Relaxed structures: P42/mnm MoO2(001) on Pm-3m FeNi3(100)

1 cell of MoO2(001) on 2 of FeNi3(100), with [010] along [011]; the film is strained by +0.9% and +0.9% in the plane and −0.4% along its normal. The learned potential PET-MAD placed the film on the substrate, for up to three pairs of terminations. DFT then relaxed up to 6 Å on each side of the interface, with the rest of the substrate held and the rest of the film rigid, and the same atoms of each slab alone.

The strained slab of P42/mnm MoO2(001) alone (9 Mo and 18 O atoms), relaxed in r2SCAN+rVV10:
27
Lattice="3.5046 3.5046 0 -3.5046 3.5046 0 0 0 24" pbc="T T F"
O 0.106 3.509 6.625
O 3.41 3.512 6.625
Mo -1.746 3.51 6.804
O -1.746 1.962 7.949
O -1.747 5.058 7.949
Mo 1.758 3.51 7.97
Mo -1.746 3.51 9.337
O 0.216 3.51 9.262
O 3.301 3.51 9.261
Mo 1.758 3.51 10.515
O -1.746 1.966 10.617
O -1.746 5.053 10.618
Mo -1.746 3.511 11.956
O 0.223 3.509 11.956
O 3.292 3.508 11.958
O -1.745 1.992 13.355
O -1.747 5.025 13.355
Mo 1.758 3.507 13.531
Mo -1.747 3.507 14.742
O 0.213 3.507 14.751
O 3.301 3.503 14.755
O -1.748 1.955 16.039
O -1.749 5.06 16.037
Mo 1.757 3.508 16.07
Mo -1.75 3.508 17.177
O 0.098 3.511 17.415
O 3.409 3.51 17.419

The interface (8 Fe, 9 Mo, 24 Ni and 18 O atoms), relaxed in r2SCAN+rVV10:
59
Lattice="3.5046 3.5046 0 -3.5046 3.5046 0 0 0 38.4" pbc="T T F"
Fe 0 0 6.763
Ni -1.752 1.752 6.763
Ni 1.752 1.752 6.763
Fe 0 3.505 6.763
Ni 0 1.752 8.515
Ni -1.752 3.505 8.515
Ni 1.752 3.505 8.515
Ni 0 5.257 8.515
Fe 0 0 10.268
Ni -1.752 1.752 10.268
Ni 1.752 1.752 10.268
Fe 0 3.505 10.268
Ni 0 1.752 12.02
Ni -1.752 3.505 12.02
Ni 1.752 3.505 12.02
Ni 0 5.257 12.02
Fe 0 0 13.772
Ni -1.752 1.752 13.772
Ni 1.752 1.752 13.772
Fe 0 3.505 13.772
Ni -0.001 1.752 15.514
Ni -1.752 3.509 15.513
Ni 1.752 3.501 15.514
Ni 0.001 5.257 15.515
Ni -1.752 1.753 17.241
Fe -3.503 3.505 17.295
Fe -0.001 3.505 17.295
Ni -1.752 5.255 17.271
Ni -1.752 3.511 18.927
Ni 1.753 3.499 18.922
Ni -0.019 1.753 19.052
Ni 0.02 5.258 19.052
O -0.21 1.765 20.936
Mo 1.755 1.768 20.872
O 0.215 5.27 20.936
Mo -1.75 1.766 22.247
O 1.755 3.277 22.205
O -1.749 3.76 22.204
O -0.193 1.765 23.535
O 0.198 5.271 23.534
Mo 1.755 1.766 23.613
Mo -1.75 1.766 24.783
O 1.754 3.316 24.892
O -1.75 3.72 24.892
O -0.216 1.764 26.196
Mo 1.755 1.767 26.194
O 0.22 5.269 26.195
O 1.754 3.281 27.594
O -1.749 3.752 27.594
Mo -1.751 1.763 27.77
O -0.208 1.759 28.994
Mo 1.754 1.763 28.981
O 0.21 5.268 28.99
Mo -1.752 1.764 30.308
O 1.752 3.316 30.275
O -1.751 3.716 30.278
Mo 1.751 1.764 31.416
O -0.099 1.766 31.658
O 0.095 5.272 31.654
